Relaxed structures from a DFT study of O on N's site in a stack of monoclinic HfO2(001) between TaN(001) electrodes

They can include metastable forms and reference structures, such as a clean host or a free molecule. Learned potentials proposed many of the starting structures, and made any amorphous part.

A periodic cell (Hf60N64O121Ta65), relaxed in r2SCAN:
310
Lattice="11.465 0 0 0.1213 11.555 0 -0.4724 -0.1275 27.6599" pbc="T T T"
N 8.986 0.048 0.03
Ta 8.784 2.387 0.032
N 3.098 8.075 0.045
N 7.33 8.948 0.04
Ta 6.835 11.21 0.002
Ta 11.15 0.104 0.056
Ta 1.814 3.1 0.113
Ta 5.947 3.819 0.076
Ta 3.207 5.876 0.081
Ta 7.554 6.723 0.071
Ta 1.008 7.444 0.061
Ta 9.712 9.451 0.082
N 8.125 4.473 0.179
Ta 10.285 4.715 0.165
N 1.108 5.162 0.161
Ta 6.207 1.711 1.949
Ta 10.68 2.701 2.048
Ta 5.645 6.345 1.983
Ta 4.593 10.733 1.988
N 11.348 0.494 2.117
Ta 2.133 0.729 2.143
Ta 3.665 3.615 2.116
Ta 10.018 7.328 2.085
Ta 2.784 7.901 2.071
N 4.944 8.506 2.115
Ta 0.227 9.55 2.095
N 8.45 2.034 2.181
N 1.456 2.941 2.218
N 5.962 4.018 2.226
N 3.535 5.81 2.171
N 7.867 6.649 2.173
N 0.652 7.374 2.231
Ta 7.168 8.787 2.226
N 9.255 9.39 2.168
N 2.384 10.05 2.152
N 6.87 11.117 2.152
Ta 9.318 11.538 2.178
N 4.119 1.413 2.327
N 10.411 4.98 2.256
Ta 1.321 5.189 2.31
Ta 8.221 4.246 2.357
N 9.839 7.21 4.242
Ta 5.34 8.377 4.243
N 0.572 9.695 4.222
N 4.678 10.523 4.189
Ta 11.149 0.276 4.296
N 6.322 1.782 4.27
Ta 8.553 2.219 4.349
N 10.819 2.533 4.326
N 3.824 3.526 4.33
Ta 10.183 4.594 4.313
Ta 3.17 5.653 4.277
N 5.489 6.196 4.322
Ta 7.663 6.953 4.314
N 7.445 9.195 4.303
Ta 9.677 9.513 4.274
Ta 2.589 10.467 4.324
N 8.879 0.042 4.423
N 1.892 0.978 4.358
Ta 1.599 3.253 4.358
Ta 6.21 3.912 4.378
N 8.069 4.967 4.353
N 0.87 5.401 4.426
Ta 0.455 7.55 4.416
O 2.973 7.919 4.353
Ta 4.18 1.203 4.525
Ta 6.697 11.195 4.467
Ta 8.238 4.236 6.349
N 10.355 5.031 6.364
Ta 10.038 7.245 6.418
N 4.986 8.51 6.363
Ta 7.166 8.745 6.378
Ta 0.118 9.773 6.371
N 2.417 10.12 6.438
N 11.269 0.539 6.495
Ta 2.192 0.799 6.547
N 8.499 2.045 6.55
N 1.385 3.025 6.499
Ta 3.527 3.791 6.53
N 5.957 4.034 6.524
N 3.424 5.957 6.451
N 7.875 6.636 6.485
N 0.841 7.644 6.46
N 9.364 9.314 6.465
Ta 4.665 10.655 6.479
N 7.004 10.998 6.536
Ta 6.287 1.612 6.583
N 4.117 1.837 6.61
Ta 10.614 2.768 6.595
Ta 1.161 5.335 6.564
Ta 5.616 6.323 6.658
Ta 9.195 11.492 6.694
Ta 2.99 7.995 6.833
N 8.15 4.433 8.493
Ta 10.296 4.928 8.5
N 9.853 7.126 8.543
N 7.364 8.826 8.524
Ta 11.22 0.478 8.605
Ta 4.319 0.905 8.579
Ta 1.842 3.22 8.615
N 3.804 3.854 8.628
Ta 7.608 6.576 8.633
Ta 0.574 7.299 8.573
Ta 5.296 8.339 8.604
Ta 9.531 9.452 8.602
N 0.133 9.749 8.571
Ta 2.135 10.38 8.606
N 4.814 10.405 8.597
Ta 7.026 11.097 8.644
N 2.062 1.049 8.69
Ta 8.428 1.995 8.719
Ta 6.011 4.206 8.66
Ta 3.044 5.934 8.67
N 10.596 2.755 8.798
N 6.268 1.756 8.869
N 0.98 5.157 8.858
N 2.619 8.211 8.937
N 9.084 0.03 8.992
N 5.37 6.19 8.989
O 10.058 5.039 10.542
O 9.425 8.9 10.631
O 4.163 0.056 10.686
O 0.028 1.258 10.668
O 2.371 3.078 10.684
O 6.307 4.178 10.742
O 0.29 7.423 10.672
O 5.291 8.248 10.665
O 1.645 10.269 10.654
O 6.891 10.735 10.667
O 3.097 6.25 10.818
O 7.693 6.647 10.857
Hf 2.11 8.23 10.936
Hf 10.483 3.1 10.997
Hf 5.737 6.202 11.174
Hf 9.873 6.924 11.478
Hf 3.386 1.602 11.565
Hf 5.117 10.012 11.616
Hf 7.162 2.562 11.711
Hf 8.425 10.104 11.811
Hf 2.484 4.687 11.954
Hf 0.501 11.373 11.963
O 5.197 2.145 12.193
O 0.503 4.325 12.232
O 9.95 11.274 12.199
O 3.369 9.07 12.29
O 9.161 2.775 12.617
O 4.469 5.005 12.723
O 2.177 0.481 12.792
O 6.744 9.649 12.948
O 7.521 0.658 13.011
O 9.697 5.494 13.108
O 5.655 7.178 13.088
O 0.857 9.659 13.135
O 2.964 2.955 13.217
O 9.027 8.376 13.159
O 6.888 3.65 13.455
O 2.183 5.985 13.541
O 4.631 10.882 13.48
O -0.069 1.197 13.595
Hf 0.132 5.54 13.93
Hf 9.379 0.93 13.968
Hf 4.898 3.27 14.014
Hf 2.738 10.107 14.006
Hf 7.206 7.896 14.128
Hf 8.616 4.273 14.341
Hf 4.054 6.499 14.327
Hf 10.905 8.741 14.299
Hf 6.38 11.258 14.449
Hf 1.627 1.91 14.481
O 9.879 10.593 14.688
O 0.76 3.716 14.85
O 7.705 6.066 14.798
O 3.252 8.347 14.812
O 5.429 1.525 14.896
O 9.478 2.551 15.339
O 0.359 7.159 15.343
O 2.591 0.228 15.4
O 4.958 4.875 15.36
O 7.237 9.51 15.427
O 1.209 9.696 15.647
O 7.95 0.498 15.665
O 3.399 2.799 15.74
O 10.259 5.083 15.651
O 5.734 7.426 15.705
O 9.767 8.457 16.099
O 7.503 3.908 16.189
O 2.99 6.2 16.178
O 5.275 10.858 16.214
O 0.644 1.603 16.296
Hf 11.184 3.415 16.621
Hf 6.608 5.713 16.623
Hf 2.062 8.01 16.568
Hf 8.973 10.334 16.575
Hf 4.279 1.132 16.665
Hf 8.001 2.133 17.037
Hf 10.336 6.714 16.995
Hf 5.791 9.059 17.048
Hf 1.267 11.312 17.018
Hf 3.442 4.439 17.058
O 10.706 11.076 17.326
O 8.336 6.388 17.418
O 3.788 8.718 17.425
O 6.022 1.745 17.518
O 1.455 4.083 17.471
O 0.767 7 17.944
O 3.009 0.082 18.013
O 9.9 2.374 18.01
O 5.346 4.7 18.024
O 7.685 9.323 17.963
O 8.317 0.239 18.249
O 1.512 9.458 18.217
O 10.638 4.832 18.27
O 6.086 7.158 18.326
O 3.766 2.556 18.369
O 9.976 7.687 18.832
O 0.763 0.779 18.925
O 7.651 3.167 18.884
O 3.081 5.477 18.865
O 5.422 10.122 18.86
Hf 10.223 0.495 19.207
Hf 7.98 7.42 19.235
Hf 3.412 9.767 19.195
Hf 5.65 2.839 19.319
Hf 1.065 5.156 19.262
Hf 0.256 8.423 19.583
Hf 7.157 10.824 19.602
Hf 2.47 1.574 19.715
Hf 9.41 3.815 19.667
Hf 4.816 6.118 19.699
O 10.602 10.129 19.823
O 8.472 5.611 20.071
O 3.961 7.96 20.055
O 6.22 1.11 20.208
O 1.574 3.407 20.177
O 1.184 6.791 20.53
O 7.999 9.12 20.494
O 3.525 11.433 20.598
O 10.3 2.132 20.657
O 5.715 4.451 20.68
O 1.95 9.361 20.741
O 8.727 0.103 20.852
O 10.994 4.726 20.89
O 6.539 6.988 20.992
O 4.203 2.438 21.056
O 1.5 1.302 21.538
O 3.65 5.763 21.497
O 10.693 8.108 21.496
O 6.121 10.545 21.478
O 8.289 3.434 21.606
Hf 9.717 9.855 21.733
Hf 2.755 7.617 21.767
Hf 0.435 3.05 21.922
Hf 7.429 5.249 21.882
Hf 5.134 0.811 22.022
Hf 6.468 8.733 22.145
Hf 2.129 10.97 22.124
O 0.044 10.819 22.161
Hf 8.746 1.572 22.263
Hf 10.857 6.279 22.431
Hf 4.246 4.12 22.471
O 4.53 8.184 22.713
O 8.922 6.007 22.93
O 2.277 3.401 23.038
O 8.329 8.901 22.979
O 6.862 1.361 23.071
O 1.509 6.676 23.192
O 2.289 9.107 23.239
O 3.998 11.207 23.197
O 5.954 5.06 23.274
O 10.465 2.008 23.355
O 0 4.487 23.373
O 9.193 11.286 23.427
O 4.577 2.234 23.708
O 1.575 0.445 24.034
Hf -0.379 -0.078 24.102
O 6.167 9.46 24.06
O 3.627 5.053 24.327
O 10.826 7.096 24.311
Hf 4.11 9.4 24.379
Hf 1.629 4.985 24.511
O -0.269 9.633 24.58
Hf 7.958 10.125 24.629
Hf 2.755 1.873 24.679
Hf 1.08 8.246 24.753
Hf 6.167 1.863 25.193
Hf 5.359 5.795 25.261
O 8.251 2.297 25.543
Hf 10.233 2.777 25.525
O 1.269 3.108 25.514
Hf 9.276 6.744 25.529
O 4.607 7.774 25.505
O 7.273 6.421 25.59
O 2.455 9.622 25.616
O 6.759 11.422 25.573
O 5.775 3.816 25.7
O 9.91 4.784 25.715
O 8.895 8.842 25.743
O 10.62 0.694 25.818
O 1.577 6.486 25.88
N 6.117 1.67 27.427
N 4.978 5.87 27.441
N 4.399 10.483 27.409
N 1.581 0.736 27.604
Ta 3.84 1.222 27.55
N 10.558 2.537 27.58
N 3.393 3.474 27.553
N 9.48 6.91 27.629
Ta 4.787 8.121 27.619
N 0.055 9.539 27.562
Ta 2.291 10.183 27.638

A periodic cell (Hf60N64O121Ta65), relaxed in r2SCAN:
310
Lattice="11.465 0 0 0.1213 11.555 0 -0.4724 -0.1275 27.6599" pbc="T T T"
Ta 8.785 2.336 0.006
N 9.288 11.453 0.019
Ta 11.325 0.116 0.068
Ta 1.813 3.057 0.088
Ta 5.996 3.78 0.104
N 8.09 4.41 0.149
Ta 3.299 5.79 0.129
Ta 7.627 6.802 0.078
Ta 10.175 4.734 0.161
N 1.122 5.208 0.232
N 3.171 8.016 0.197
Ta 9.293 9.187 0.157
N 0.475 9.75 0.205
Ta 1.173 7.384 0.265
Ta 6.205 1.741 1.922
Ta 4.724 10.897 1.9
Ta 2.193 1.036 2.007
Ta 10.665 2.657 2.022
N 11.415 0.522 2.067
Ta 3.794 3.448 2.074
N 7.762 6.25 2.136
Ta 5.667 6.404 2.118
Ta 9.668 7.233 2.099
N 5.14 8.715 2.148
Ta 7.279 9.032 2.124
N 2.58 10.396 2.092
Ta 9.198 0.045 2.173
N 8.414 1.997 2.195
N 1.464 3.16 2.227
N 10.249 4.893 2.212
N 3.621 5.667 2.186
N 0.264 7.268 2.214
N 9.832 9.456 2.214
N 6.988 11.168 2.159
N 5.936 4.024 2.258
Ta 8.124 4.159 2.338
Ta 1.413 5.366 2.323
Ta 3.16 7.877 2.295
Ta 0.548 9.376 2.338
N 4.223 1.366 2.602
O 1.907 8.592 3.72
Ta 11.006 0.616 4.156
Ta 7.709 7.014 4.19
N 7.636 9.273 4.235
N 4.715 10.602 4.161
N 2.027 1.039 4.303
N 10.764 2.649 4.314
N 3.925 3.526 4.34
Ta 10.091 4.571 4.285
N 8.013 5.001 4.308
N 0.66 5.08 4.299
N 9.889 7.19 4.314
Ta 5.203 8.344 4.336
Ta 9.785 9.422 4.327
N 0.39 10.304 4.261
Ta 2.605 10.496 4.309
N 8.946 0.079 4.448
N 6.369 1.753 4.369
Ta 8.479 2.234 4.425
Ta 1.786 3.278 4.368
Ta 6.166 3.929 4.398
Ta 3.439 5.788 4.399
N 5.597 6.165 4.368
Ta 0.615 7.175 4.391
Ta 6.723 11.153 4.482
Ta 4.273 1.258 4.652
Ta 8.171 4.363 6.312
Ta 7.246 8.809 6.325
N -0.047 0.599 6.361
N 10.33 4.686 6.435
Ta 0.997 5.2 6.442
N 7.982 6.724 6.408
N 0.64 8.017 6.375
Ta 0.199 10.047 6.423
N 2.488 10.123 6.371
Ta 2.245 0.806 6.539
N 1.421 3.015 6.489
Ta 3.549 3.859 6.527
Ta 10.126 6.954 6.503
Ta 2.753 7.786 6.475
N 4.987 8.469 6.462
N 9.532 9.319 6.499
Ta 4.721 10.637 6.49
N 8.452 2.222 6.64
N 5.991 4.027 6.563
N 3.804 5.96 6.552
N 7.105 11.032 6.553
Ta 9.157 0.045 6.656
Ta 6.311 1.594 6.68
N 4.15 1.901 6.713
Ta 10.671 2.503 6.711
Ta 5.814 6.348 6.663
N 8.146 4.473 8.533
Ta 2.985 5.878 8.526
Ta 0.586 7.318 8.468
N 7.383 8.874 8.519
Ta 2.171 10.34 8.518
Ta 11.196 0.584 8.624
Ta 4.312 0.904 8.609
Ta 1.856 3.217 8.619
N 3.817 3.89 8.637
Ta 10.185 5.039 8.555
Ta 5.396 8.362 8.565
Ta 9.642 9.442 8.598
N 0.176 9.757 8.586
N 4.762 10.383 8.594
Ta 6.972 11.121 8.649
N 2.025 1.012 8.688
Ta 6.047 4.225 8.678
Ta 7.692 6.655 8.655
N 9.879 7.196 8.668
N 2.679 8.139 8.68
Ta 8.445 1.951 8.768
N 10.532 2.79 8.838
N 0.915 5.135 8.766
N 5.445 6.225 8.941
N 6.276 1.821 8.952
N 9.145 11.504 8.98
O 10.061 5.085 10.596
O 0.422 7.448 10.635
O 5.11 8.255 10.612
O 9.478 8.945 10.646
O 1.734 10.216 10.6
O 4.183 0.057 10.711
O 0.039 1.326 10.709
O 2.342 3.096 10.675
O 3.109 6.184 10.697
O 6.871 10.681 10.662
O 6.326 4.228 10.767
Hf 2.274 8.175 10.783
O 7.685 6.732 10.861
Hf 10.503 3.137 11.044
Hf 5.747 6.23 11.136
Hf 3.376 1.615 11.548
Hf 9.947 6.984 11.459
Hf 5.096 10.008 11.636
Hf 7.148 2.576 11.699
Hf 8.426 10.124 11.817
Hf 2.491 4.702 11.943
Hf 0.529 11.33 11.868
O 5.185 2.165 12.185
O 0.504 4.328 12.235
O 9.969 11.283 12.181
O 3.329 9.038 12.301
O 9.153 2.802 12.621
O 4.454 5.026 12.717
O 2.17 0.471 12.752
O 6.738 9.654 12.95
O 7.527 0.647 12.997
O 9.706 5.528 13.127
O 5.65 7.2 13.066
O 2.952 2.958 13.204
O 9.028 8.396 13.157
O 0.82 9.724 13.167
O 6.881 3.646 13.464
O 2.178 6.013 13.512
O 4.613 10.864 13.49
O -0.07 1.201 13.566
Hf 9.396 0.933 13.948
Hf 0.13 5.554 13.934
Hf 4.887 3.278 14.009
Hf 2.707 10.104 14
Hf 7.203 7.902 14.119
Hf 8.613 4.284 14.335
Hf 4.047 6.516 14.316
Hf 10.891 8.762 14.297
Hf 6.373 11.263 14.447
Hf 1.602 1.908 14.456
O 9.863 10.604 14.693
O 0.752 3.723 14.846
O 7.693 6.072 14.8
O 3.24 8.356 14.827
O 5.411 1.525 14.886
O 9.47 2.555 15.333
O 0.341 7.169 15.34
O 2.572 0.236 15.39
O 4.948 4.888 15.354
O 7.225 9.514 15.425
O 7.933 0.505 15.667
O 3.395 2.81 15.736
O 10.252 5.087 15.662
O 5.724 7.433 15.701
O 1.197 9.695 15.665
O 9.744 8.461 16.097
O 7.496 3.914 16.19
O 2.967 6.198 16.166
O 5.265 10.864 16.217
O 0.623 1.601 16.282
Hf 11.172 3.417 16.619
Hf 6.595 5.716 16.62
Hf 2.051 8.011 16.574
Hf 8.952 10.34 16.574
Hf 4.26 1.136 16.658
Hf 7.987 2.139 17.029
Hf 10.32 6.723 16.993
Hf 5.774 9.064 17.046
Hf 1.251 11.318 17.016
Hf 3.427 4.443 17.051
O 10.689 11.071 17.335
O 8.323 6.381 17.432
O 3.774 8.71 17.441
O 6.006 1.757 17.514
O 1.441 4.085 17.474
O 0.748 7 17.947
O 2.992 0.081 18.015
O 9.882 2.378 18.009
O 5.33 4.701 18.024
O 7.663 9.327 17.964
O 1.498 9.459 18.235
O 8.298 0.242 18.257
O 10.626 4.833 18.286
O 6.073 7.158 18.334
O 3.745 2.553 18.37
O 9.957 7.711 18.825
O 0.742 0.791 18.917
O 7.636 3.173 18.892
O 3.067 5.483 18.866
O 5.402 10.126 18.864
Hf 10.203 0.499 19.204
Hf 7.966 7.421 19.24
Hf 3.394 9.766 19.206
Hf 5.631 2.839 19.316
Hf 1.053 5.153 19.265
Hf 0.238 8.422 19.589
Hf 7.133 10.826 19.604
Hf 2.449 1.569 19.719
Hf 9.393 3.818 19.672
Hf 4.803 6.118 19.703
O 10.608 10.146 19.853
O 8.477 5.624 20.107
O 3.952 7.963 20.075
O 6.194 1.109 20.209
O 1.55 3.397 20.182
O 1.166 6.794 20.534
O 7.973 9.121 20.495
O 3.503 11.433 20.613
O 10.274 2.132 20.659
O 5.705 4.45 20.688
O 1.937 9.354 20.765
O 8.708 0.099 20.866
O 10.983 4.726 20.913
O 6.525 6.985 21.009
O 4.174 2.437 21.051
O 1.447 1.273 21.542
O 3.633 5.763 21.497
O 10.638 8.083 21.488
O 6.097 10.542 21.486
O 8.28 3.436 21.631
Hf 9.681 9.847 21.735
Hf 2.74 7.611 21.779
Hf 0.414 3.046 21.932
Hf 7.418 5.251 21.905
Hf 5.098 0.803 22.02
Hf 6.434 8.731 22.156
Hf 2.105 10.957 22.152
Hf 8.73 1.566 22.274
O 0.026 10.714 22.253
Hf 10.846 6.273 22.439
Hf 4.23 4.116 22.467
O 4.507 8.178 22.738
O 2.246 3.417 23.019
O 8.902 6.001 23.009
O 8.298 8.889 22.986
O 6.844 1.357 23.062
O 1.477 6.646 23.185
O 3.97 11.191 23.211
O 5.935 5.056 23.283
O 2.267 9.083 23.281
O 10.455 1.987 23.358
O -0.049 4.473 23.409
O 9.18 11.256 23.454
O 4.558 2.231 23.69
O 1.54 0.422 24.05
O 6.14 9.444 24.083
Hf -0.287 11.436 24.16
O 3.609 5.036 24.324
O 10.817 7.139 24.312
Hf 4.097 9.376 24.424
Hf 1.612 4.984 24.522
Hf 2.719 1.867 24.656
Hf 7.931 10.1 24.658
Hf 1.086 8.209 24.79
O -0.208 9.671 24.852
Hf 6.179 1.883 25.156
Hf 5.32 5.773 25.283
Hf 9.206 6.732 25.437
O 8.259 2.31 25.509
Hf 10.251 2.813 25.464
O 1.214 3.122 25.485
O 4.566 7.732 25.529
O 6.636 -0.111 25.558
O 7.225 6.406 25.586
O 5.761 3.805 25.699
O 9.899 4.804 25.729
O 8.9 8.797 25.715
O 2.439 9.538 25.686
O 10.602 0.749 25.848
O 1.624 6.489 25.9
N 4.42 10.46 27.326
N 1.466 0.708 27.434
Ta 3.721 1.242 27.415
N 6.071 1.618 27.399
N 3.396 3.534 27.444
N 6.774 8.856 27.43
N 10.549 2.665 27.536
N 5.057 5.92 27.509
N 9.391 6.882 27.573
Ta 2.328 10.288 27.615
Ta 6.37 11.028 27.62
Ta 4.791 8.162 27.656

A periodic cell (Hf60N65O120Ta65), relaxed in r2SCAN:
310
Lattice="11.465 0 0 0.1213 11.555 0 -0.4724 -0.1275 27.6599" pbc="T T T"
Ta 11.206 0.109 0.048
Ta 8.792 2.366 0.04
Ta 2.743 10.312 0.021
Ta 6.781 11.21 0.016
N 9.038 0.045 0.063
Ta 1.802 3.18 0.11
Ta 5.974 3.82 0.063
Ta 3.25 5.793 0.091
Ta 7.565 6.775 0.084
Ta 1.052 7.412 0.142
N 3.109 8.029 0.125
N 7.312 8.985 0.057
Ta 9.745 9.471 0.105
N 8.11 4.473 0.169
Ta 10.248 4.716 0.172
N 1.071 5.206 0.25
Ta 6.177 1.731 1.95
Ta 5.646 6.386 2.006
N 11.361 0.465 2.095
Ta 10.675 2.693 2.055
Ta 3.679 3.606 2.079
Ta 9.992 7.344 2.131
Ta 0.206 9.584 2.098
Ta 4.578 10.722 2.057
Ta 9.191 0.051 2.234
Ta 2.122 0.703 2.186
N 8.391 2.047 2.189
N 1.444 3.018 2.231
N 5.926 4.044 2.203
N 10.307 4.967 2.237
N 3.556 5.803 2.192
N 7.862 6.661 2.173
Ta 2.799 7.893 2.192
N 4.999 8.536 2.178
Ta 7.212 8.814 2.235
N 9.3 9.45 2.201
N 2.373 10.047 2.157
N 6.854 11.14 2.161
N 4.099 1.386 2.336
Ta 8.146 4.211 2.335
N 0.616 7.42 2.314
Ta 1.352 5.296 2.393
N 4.637 10.525 4.241
Ta 11.101 0.368 4.268
N 1.866 1.008 4.343
N 6.274 1.805 4.26
N 10.785 2.549 4.318
N 3.848 3.522 4.3
Ta 10.062 4.553 4.285
N 7.981 4.999 4.286
N 0.589 5.112 4.342
N 5.528 6.24 4.326
Ta 7.675 6.995 4.287
N 9.934 7.265 4.299
N 7.429 9.243 4.285
N 0.446 9.648 4.255
Ta 9.702 9.556 4.326
Ta 2.515 10.372 4.325
N 8.799 0.049 4.439
Ta 8.508 2.207 4.39
Ta 1.689 3.263 4.388
Ta 6.142 3.912 4.356
Ta 3.333 5.793 4.427
N 2.97 8.049 4.403
Ta 5.3 8.413 4.368
Ta 4.155 1.19 4.525
Ta 0.807 7.284 4.479
Ta 6.687 11.235 4.485
Ta 8.127 4.305 6.28
N 10.3 4.732 6.402
N 7.984 6.674 6.433
Ta 7.249 8.79 6.354
Ta 0.145 10.03 6.395
N 11.334 0.654 6.477
Ta 2.211 0.822 6.527
N 1.4 3.02 6.494
Ta 3.555 3.862 6.499
N 5.935 4.04 6.519
Ta 1.012 5.191 6.457
Ta 10.126 6.919 6.483
Ta 2.675 7.822 6.532
N 0.55 7.982 6.496
N 4.986 8.49 6.51
N 9.485 9.326 6.479
N 2.442 10.115 6.466
Ta 4.654 10.642 6.505
Ta 6.242 1.596 6.558
N 4.118 1.866 6.604
N 8.342 2.18 6.612
Ta 10.523 2.582 6.574
N 3.762 6.008 6.56
Ta 5.782 6.35 6.645
N 7.009 11.001 6.555
Ta 9.047 0.035 6.67
N 8.13 4.431 8.496
Ta 10.19 4.956 8.533
Ta 2.993 5.858 8.548
Ta 0.578 7.237 8.509
Ta 11.174 0.492 8.607
Ta 4.301 0.903 8.579
Ta 1.877 3.199 8.595
N 3.834 3.836 8.626
Ta 6.013 4.231 8.643
Ta 7.702 6.594 8.635
N 9.876 7.157 8.614
Ta 5.431 8.363 8.586
N 7.406 8.846 8.565
Ta 9.56 9.473 8.6
N 0.109 9.776 8.585
Ta 2.078 10.389 8.567
N 4.781 10.383 8.6
Ta 6.979 11.093 8.647
N 2.044 1.03 8.686
Ta 8.457 1.968 8.735
N 6.27 1.732 8.827
N 10.523 2.743 8.792
N 0.923 5.089 8.78
N 2.624 8.135 8.753
N 5.434 6.228 8.929
N 9.037 -0.012 9.005
O 10.048 5.043 10.577
O 0.396 7.403 10.647
O 5.169 8.244 10.627
O 9.469 8.915 10.639
O 1.711 10.19 10.635
O 4.185 0.062 10.689
O 0.017 1.262 10.654
O 2.362 3.073 10.673
O 6.317 4.187 10.73
O 3.13 6.173 10.709
O 6.878 10.7 10.664
Hf 2.241 8.157 10.817
O 7.694 6.68 10.851
Hf 10.504 3.105 11.01
Hf 5.749 6.206 11.137
Hf 9.932 6.95 11.458
Hf 3.398 1.609 11.555
Hf 5.103 10.01 11.624
Hf 7.175 2.573 11.711
Hf 8.436 10.112 11.807
Hf 2.499 4.683 11.939
Hf 0.534 11.336 11.902
O 5.211 2.155 12.184
O 0.515 4.322 12.224
O 9.977 11.264 12.191
O 3.352 9.038 12.293
O 9.175 2.79 12.615
O 4.472 5.012 12.709
O 2.185 0.473 12.755
O 6.746 9.649 12.94
O 7.541 0.651 12.998
O 9.717 5.517 13.115
O 5.668 7.179 13.061
O 2.973 2.954 13.207
O 9.037 8.39 13.157
O 0.841 9.709 13.169
O 6.901 3.656 13.455
O 2.193 6.009 13.5
O 4.629 10.875 13.476
O -0.055 1.202 13.556
Hf 0.146 5.55 13.923
Hf 9.405 0.929 13.953
Hf 4.907 3.275 14.009
Hf 2.73 10.099 13.999
Hf 7.213 7.897 14.115
Hf 8.633 4.283 14.336
Hf 4.062 6.509 14.31
Hf 10.904 8.753 14.295
Hf 6.389 11.259 14.442
Hf 1.623 1.907 14.459
O 9.889 10.604 14.694
O 0.774 3.723 14.842
O 7.714 6.071 14.793
O 3.261 8.351 14.817
O 5.435 1.524 14.883
O 9.489 2.552 15.329
O 4.967 4.884 15.347
O 0.361 7.164 15.333
O 2.591 0.234 15.383
O 7.246 9.512 15.419
O 7.952 0.502 15.661
O 3.414 2.806 15.734
O 10.271 5.085 15.652
O 5.74 7.431 15.692
O 1.223 9.694 15.661
O 9.774 8.465 16.102
O 7.515 3.914 16.184
O 2.986 6.194 16.157
O 5.281 10.861 16.206
O 0.642 1.601 16.277
Hf 11.193 3.418 16.615
Hf 6.614 5.717 16.615
Hf 2.072 8.01 16.57
Hf 8.977 10.342 16.575
Hf 4.283 1.135 16.656
Hf 8.007 2.137 17.029
Hf 10.342 6.72 16.991
Hf 5.796 9.063 17.041
Hf 1.273 11.316 17.014
Hf 3.446 4.442 17.05
O 10.712 11.079 17.33
O 8.342 6.395 17.414
O 3.795 8.713 17.43
O 6.026 1.752 17.511
O 1.462 4.08 17.472
O 0.771 7.003 17.941
O 3.014 0.085 18.005
O 9.906 2.379 18.005
O 5.35 4.704 18.016
O 7.688 9.327 17.96
O 8.322 0.244 18.25
O 1.521 9.461 18.227
O 10.645 4.835 18.27
O 6.09 7.161 18.32
O 3.771 2.559 18.369
O 9.982 7.692 18.833
O 0.768 0.792 18.92
O 7.657 3.168 18.881
O 3.085 5.488 18.857
O 5.427 10.129 18.855
Hf 10.228 0.502 19.206
Hf 7.985 7.425 19.23
Hf 3.418 9.771 19.197
Hf 5.656 2.843 19.316
Hf 1.069 5.162 19.262
Hf 0.262 8.428 19.586
Hf 7.161 10.828 19.601
Hf 2.473 1.582 19.716
Hf 9.416 3.82 19.664
Hf 4.819 6.123 19.695
O 10.612 10.138 19.829
O 8.472 5.613 20.065
O 3.969 7.966 20.062
O 6.223 1.114 20.208
O 1.58 3.415 20.182
O 1.194 6.798 20.531
O 8.007 9.124 20.493
O 3.528 11.441 20.597
O 10.304 2.139 20.657
O 5.718 4.458 20.675
O 1.961 9.366 20.752
O 8.732 0.109 20.856
O 10.996 4.737 20.894
O 6.543 6.994 20.987
O 4.208 2.444 21.06
O 1.503 1.307 21.542
O 3.649 5.765 21.495
O 10.7 8.114 21.501
O 6.124 10.545 21.476
O 8.288 3.435 21.61
Hf 9.723 9.862 21.735
Hf 2.758 7.62 21.773
Hf 0.438 3.061 21.926
Hf 7.431 5.253 21.877
Hf 5.137 0.813 22.024
Hf 6.474 8.735 22.145
Hf 2.14 10.978 22.13
O 0.055 10.816 22.172
Hf 8.749 1.578 22.268
Hf 10.855 6.289 22.448
Hf 4.246 4.125 22.475
O 4.536 8.178 22.72
O 8.923 6.016 22.923
O 2.279 3.414 23.047
O 8.334 8.908 22.982
O 6.865 1.351 23.079
O 1.516 6.69 23.212
O 4.011 11.191 23.192
O 5.956 5.074 23.272
O 2.293 9.11 23.257
O 10.471 2.015 23.354
O 0.005 4.502 23.375
O 9.205 11.288 23.437
O 4.576 2.232 23.713
O 1.594 0.453 24.047
Hf -0.365 -0.068 24.104
O 6.171 9.456 24.063
O 3.632 5.061 24.335
O 10.832 7.111 24.334
Hf 4.119 9.392 24.38
Hf 1.632 4.997 24.522
O -0.233 9.65 24.61
Hf 7.961 10.129 24.634
Hf 2.753 1.897 24.701
Hf 1.1 8.252 24.778
Hf 6.167 1.857 25.202
Hf 5.37 5.798 25.262
O 8.254 2.28 25.545
Hf 10.232 2.79 25.531
O 1.237 3.128 25.513
O 4.611 7.771 25.519
O 7.278 6.446 25.602
Hf 9.28 6.759 25.557
O 6.754 11.406 25.599
O 5.798 3.82 25.684
O 9.908 4.798 25.72
O 2.479 9.595 25.659
O 10.649 0.71 25.824
O 8.912 8.868 25.759
O 1.574 6.482 25.916
N 6.111 1.662 27.431
Ta 3.8 1.304 27.549
N 3.401 3.523 27.472
N 5.004 5.872 27.452
N 4.357 10.537 27.487
N 1.566 0.752 27.646
N 10.561 2.565 27.584
N 9.472 6.927 27.65
Ta 4.771 8.101 27.637
N 0.073 9.498 27.553
